Relaxed structures: Fd-3m Bi2Sn2O7(110) on P21/c Sr2B2O5(001)

1 cell of Bi2Sn2O7(110) on 2 of Sr2B2O5(001), with [1-10] along [100]; the film is strained by +2.9% and +0.6% in the plane and −0.3% along its normal. The learned potential PET-MAD placed the film on the substrate, for up to three pairs of terminations. DFT then relaxed up to 6 Å on each side of the interface, with the rest of the substrate held and the rest of the film rigid, and the same atoms of each slab alone.

The interface (32 B, 20 Bi, 150 O, 20 Sn and 32 Sr atoms), relaxed in r2SCAN+rVV10:
254
Lattice="0 7.7226 0 -10.6707 0 0 0 0 56" pbc="T T F"
O -6.015 6.994 6.539
O -0.68 6.994 6.539
Sr -7.571 1.355 6.802
Sr -2.236 1.355 6.802
O -9.163 3.147 6.822
O -3.828 3.147 6.822
O -6.235 3.324 6.996
O -0.899 3.324 6.996
Sr -7.756 5.225 7.054
Sr -2.421 5.225 7.054
B -10.313 3.571 7.386
B -4.978 3.571 7.386
B -10.531 7.442 7.508
B -5.195 7.442 7.508
O -9.176 7.328 7.63
O -3.84 7.328 7.63
O -5.945 0.465 8.515
O -0.61 0.465 8.515
O -10.067 4.434 8.537
O -4.731 4.434 8.537
O -6.892 5.241 9.37
O -1.557 5.241 9.37
B -5.539 5.141 9.489
B -0.204 5.141 9.489
B -5.726 1.266 9.66
B -0.39 1.266 9.66
Sr -8.262 7.31 10.083
Sr -2.927 7.31 10.083
O -9.854 1.459 10.229
O -4.519 1.459 10.229
O -6.878 1.725 10.221
O -1.542 1.725 10.221
Sr -8.479 3.531 10.423
Sr -3.144 3.531 10.423
O -10.134 5.647 10.516
O -4.799 5.647 10.516
O -7.495 7.284 12.44
O -2.16 7.284 12.44
Sr -5.817 1.72 12.531
Sr -0.482 1.72 12.531
O -7.184 3.795 12.686
O -1.849 3.795 12.686
O -9.539 3.505 12.764
O -4.203 3.505 12.764
Sr -5.576 5.646 12.867
Sr -0.241 5.646 12.867
B -8.374 3.959 13.303
B -3.039 3.959 13.303
B -8.251 0.102 13.436
B -2.915 0.102 13.436
O -9.598 0.01 13.573
O -4.263 0.01 13.573
O -7.451 0.867 14.358
O -2.116 0.867 14.358
O -8.555 4.722 14.489
O -3.22 4.722 14.489
O -6.408 5.579 15.274
O -1.073 5.579 15.274
B -7.755 5.487 15.412
B -2.42 5.487 15.412
B -7.631 1.631 15.544
B -2.296 1.631 15.544
Sr -10.429 7.666 15.98
Sr -5.094 7.666 15.98
O -6.467 2.085 16.084
O -1.132 2.085 16.084
O -8.822 1.794 16.161
O -3.486 1.794 16.161
Sr -10.189 3.87 16.316
Sr -4.854 3.87 16.316
O -8.511 6.029 16.407
O -3.176 6.029 16.407
O -5.843 7.639 18.341
O -0.508 7.639 18.341
Sr -7.521 2.075 18.433
Sr -2.186 2.075 18.433
O -6.154 4.151 18.588
O -0.819 4.151 18.588
O -9.135 3.86 18.665
O -3.8 3.86 18.665
Sr -7.762 6.001 18.769
Sr -2.426 6.001 18.769
B -10.299 4.314 19.205
B -4.964 4.314 19.205
B -10.423 0.458 19.337
B -5.088 0.458 19.337
O -9.076 0.366 19.475
O -3.74 0.366 19.475
O -5.887 1.223 20.259
O -0.552 1.223 20.259
O -10.119 5.078 20.391
O -4.783 5.078 20.391
O -6.93 5.935 21.175
O -1.595 5.935 21.175
B -5.583 5.843 21.313
B -0.248 5.843 21.313
B -5.707 1.986 21.446
B -0.371 1.986 21.446
Sr -8.244 0.299 21.882
Sr -2.909 0.299 21.882
O -6.871 2.441 21.985
O -1.536 2.441 21.985
O -9.852 2.15 22.062
O -4.517 2.15 22.062
Sr -8.485 4.225 22.217
Sr -3.149 4.225 22.217
O -10.163 6.384 22.309
O -4.827 6.384 22.309
O -7.496 0.298 24.26
O -2.209 0.282 24.256
Sr -5.84 2.401 24.348
Sr -0.469 2.437 24.326
O -9.551 4.234 24.504
O -4.222 4.197 24.528
O -7.193 4.468 24.522
O -1.867 4.515 24.503
Sr -5.614 6.341 24.676
Sr -0.233 6.372 24.654
B -3.071 4.647 25.085
B -8.403 4.675 25.087
B -8.252 0.812 25.278
B -2.943 0.817 25.265
O -9.604 0.727 25.379
O -4.277 0.679 25.478
O -2.13 1.639 26.135
O -7.452 1.515 26.242
O -8.618 5.485 26.224
O -3.287 5.377 26.293
O -1.155 6.347 26.989
B -2.468 6.158 27.146
O -6.48 6.278 27.094
B -7.846 6.219 27.208
B -2.389 2.377 27.3
B -7.726 2.387 27.384
O -8.985 2.648 27.748
Sr -10.436 0.7 27.809
Sr -5.293 0.675 27.828
O -3.634 2.487 27.837
O -1.302 2.873 27.949
O -6.574 2.79 27.978
Sr -5 4.577 28.111
Sr -10.251 4.683 28.097
O -8.623 6.739 28.17
O -3.251 6.665 28.178
O -1.4 0.675 29.758
O -1.043 5.366 29.953
Bi -2.534 2.459 30.099
Sn -2.549 6.742 30.123
O -4.03 0.637 30.429
O -4.07 5.32 30.384
O -8.832 2.836 31.934
O -4.529 2.944 31.879
O -1.282 2.621 31.993
Bi -0.179 5.137 32.003
Sn -5.139 0.983 32.116
Bi -10.191 1.232 32.086
Sn -5.021 4.934 32.085
O -9.312 6.643 32.064
O -1.844 6.691 32.064
O -5.937 6.822 32.099
O -6.705 4.538 33.141
O -6.567 1.44 33.438
O -3.725 0.736 33.513
Bi -7.78 6.469 33.595
O -3.884 5.287 33.668
Sn -7.917 2.961 33.756
Bi -2.465 2.6 33.926
Sn -2.518 6.816 33.958
O -9.352 1.48 34.155
O -1.099 5.386 34.25
O -9.073 4.578 34.325
O -1.274 0.717 34.352
O -7.076 2.847 35.69
Sn -10.485 1.03 35.789
O -3.864 2.745 35.785
O -0.689 2.989 35.804
Sn -10.515 4.937 35.768
O -6.433 6.651 35.763
O -3.372 6.747 35.794
Bi -5.476 1.216 35.895
Bi -4.938 5.096 35.898
O -9.69 6.859 35.892
O -1.245 0.746 37.248
O -9.102 4.61 37.24
O -9.214 1.489 37.304
O -1.17 5.306 37.314
Bi -2.343 2.804 37.505
Bi -7.973 6.559 37.513
Sn -7.848 3.013 37.635
Sn -2.509 6.867 37.649
O -3.9 5.358 37.944
O -3.839 0.709 37.975
O -6.454 1.512 37.956
O -6.563 4.592 37.992
Sn -5.194 1.058 39.513
Bi -10.258 1.253 39.519
O -8.676 2.933 39.509
O -1.124 2.932 39.469
Sn -5.164 4.913 39.489
O -9.19 6.775 39.463
O -1.661 6.787 39.51
O -4.368 2.991 39.6
Bi -0.053 5.117 39.629
O -6.011 6.854 39.595
O -3.767 0.749 40.98
O -6.58 4.607 40.988
O -3.879 5.35 41.044
O -6.505 1.445 41.055
Bi -7.679 6.665 41.245
Bi -2.637 2.698 41.253
Sn -7.844 3.006 41.389
Sn -2.512 6.875 41.375
O -1.228 0.731 41.732
O -9.235 1.496 41.684
O -9.174 4.571 41.715
O -1.118 5.374 41.696
Sn -10.5 1.052 43.229
O -3.854 2.914 43.203
O -6.46 6.793 43.21
O -3.34 6.795 43.249
O -6.997 2.926 43.251
O -0.676 2.993 43.335
Sn -10.53 4.919 43.253
Bi -4.923 5.114 43.26
O -9.703 6.852 43.341
Bi -5.389 1.255 43.369
O -1.242 0.782 44.715
O -9.067 4.592 44.702
O -9.278 1.501 44.832
O -1.176 5.296 44.782
Bi -2.311 2.799 44.986
Sn -2.478 6.875 45.066
Sn -7.861 3.013 45.213
Bi -7.949 6.517 45.183
O -3.766 0.79 45.41
O -6.433 1.539 45.39
O -3.892 5.363 45.383
O -6.633 4.614 45.71
Sn -5.159 1.035 46.855
Bi -10.149 1.255 46.894
O -1.694 6.823 46.91
O -9.407 6.859 46.852
O -6.011 6.921 46.881
Sn -5.086 5.06 46.977
O -8.611 2.704 47.075
O -1.53 2.831 47.168
Bi -0.179 5.216 47.218
O -4.684 3.028 47.3
O -3.963 0.726 48.431
O -3.94 5.466 48.56
Sn -2.527 6.888 48.766
Bi -2.763 2.549 48.87
O -1.09 5.522 49.115
O -1.612 0.809 49.427

The strained slab of Fd-3m Bi2Sn2O7(110) alone (20 Bi, 70 O and 20 Sn atoms), relaxed in r2SCAN+rVV10:
110
Lattice="0 7.7226 0 -10.6707 0 0 0 0 33.6" pbc="T T F"
O -1.665 0.637 6.817
O -1.113 5.36 7.325
Bi -2.74 2.372 7.428
Sn -2.521 6.754 7.606
O -3.98 5.392 7.777
O -3.978 0.637 7.959
O -1.523 2.544 9.139
O -4.565 2.964 9.19
Bi -0.165 5.135 9.227
O -8.789 2.737 9.282
Bi -10.2 1.176 9.44
Sn -5.036 4.971 9.393
O -9.345 6.713 9.396
Sn -5.17 0.992 9.533
O -5.983 6.841 9.487
O -1.708 6.793 9.464
O -6.713 4.539 10.475
O -3.734 0.75 10.918
O -6.546 1.451 10.88
O -3.885 5.318 10.983
Bi -7.791 6.451 10.971
Sn -7.925 2.957 11.114
Bi -2.47 2.61 11.255
Sn -2.494 6.814 11.32
O -9.361 1.468 11.505
O -1.109 5.356 11.594
O -1.274 0.736 11.704
O -9.069 4.569 11.679
O -7.083 2.859 13.05
Sn -10.488 1.035 13.148
O -3.845 2.76 13.081
Sn -10.525 4.935 13.116
O -6.441 6.655 13.079
O -3.365 6.741 13.145
Bi -5.479 1.227 13.238
O -0.681 2.99 13.179
Bi -4.931 5.106 13.234
O -9.699 6.859 13.243
O -1.249 0.75 14.601
O -9.106 4.614 14.593
O -9.218 1.493 14.657
O -1.174 5.31 14.667
Bi -2.347 2.808 14.858
Bi -7.977 6.563 14.866
Sn -7.851 3.017 14.988
Sn -2.513 6.871 15.002
O -3.843 0.713 15.328
O -6.458 1.516 15.309
O -6.567 4.596 15.345
O -3.904 5.362 15.297
O -1.128 2.936 16.822
Sn -5.168 4.917 16.842
O -9.194 6.779 16.816
Sn -5.198 1.062 16.866
Bi -10.262 1.257 16.872
O -8.68 2.937 16.862
O -1.665 6.791 16.863
O -6.015 6.857 16.948
O -4.372 2.995 16.953
Bi -0.057 5.12 16.982
O -3.771 0.753 18.333
O -6.584 4.611 18.341
O -6.509 1.449 18.408
O -3.883 5.354 18.397
Bi -2.641 2.701 18.606
Bi -7.683 6.669 18.598
Sn -7.848 3.009 18.742
Sn -2.516 6.878 18.728
O -9.239 1.5 19.038
O -1.122 5.377 19.049
O -1.232 0.734 19.085
O -9.178 4.574 19.068
Sn -10.504 1.056 20.582
O -7.001 2.93 20.604
O -3.858 2.917 20.556
Sn -10.534 4.923 20.606
Bi -4.927 5.118 20.613
O -6.463 6.797 20.563
O -3.344 6.798 20.602
Bi -5.393 1.259 20.723
O -0.68 2.996 20.688
O -9.707 6.856 20.694
O -1.245 0.786 22.068
O -9.071 4.596 22.055
O -1.18 5.299 22.135
O -9.282 1.505 22.185
Bi -2.315 2.803 22.339
Sn -2.481 6.879 22.419
Bi -7.952 6.521 22.536
Sn -7.865 3.016 22.566
O -6.437 1.543 22.743
O -3.896 5.366 22.736
O -3.769 0.794 22.763
O -6.637 4.618 23.063
Sn -5.163 1.039 24.208
Bi -10.153 1.259 24.248
O -9.411 6.863 24.205
O -6.015 6.925 24.234
Sn -5.09 5.064 24.33
O -1.697 6.827 24.263
O -8.614 2.708 24.428
O -1.534 2.835 24.521
Bi -0.183 5.22 24.571
O -4.688 3.032 24.653
O -3.967 0.73 25.784
O -3.944 5.47 25.913
Sn -2.531 6.891 26.119
Bi -2.767 2.553 26.223
O -1.094 5.526 26.469
O -1.616 0.813 26.78
